Relaxed crystal structures

CdFe6In6SnO21 (P63/m), relaxed in r2SCAN+U:
{"group": "P6_3/m", "cell": {"a": 8.932, "c": 12.201}, "sites": [["Cd", "2b", 0, 0, 0], ["In", "12i", 0.2861, 0.8609, -0.0031], ["Sn", "2c", "1/3", "2/3", 0.25], ["Fe", "6h", 0.19, 0.2356, 0.25], ["Fe", "6h", 0.4811, 0.1011, 0.25], ["O", "2a", 0, 0, 0.25], ["O", "6h", 0.2898, 0.8653, 0.25], ["O", "6h", 0.7133, 0.143, 0.25], ["O", "4f", "1/3", "2/3", 0.084], ["O", "12i", 0.1987, 0.2526, 0.0886], ["O", "12i", 0.478, 0.0975, 0.0855]]}
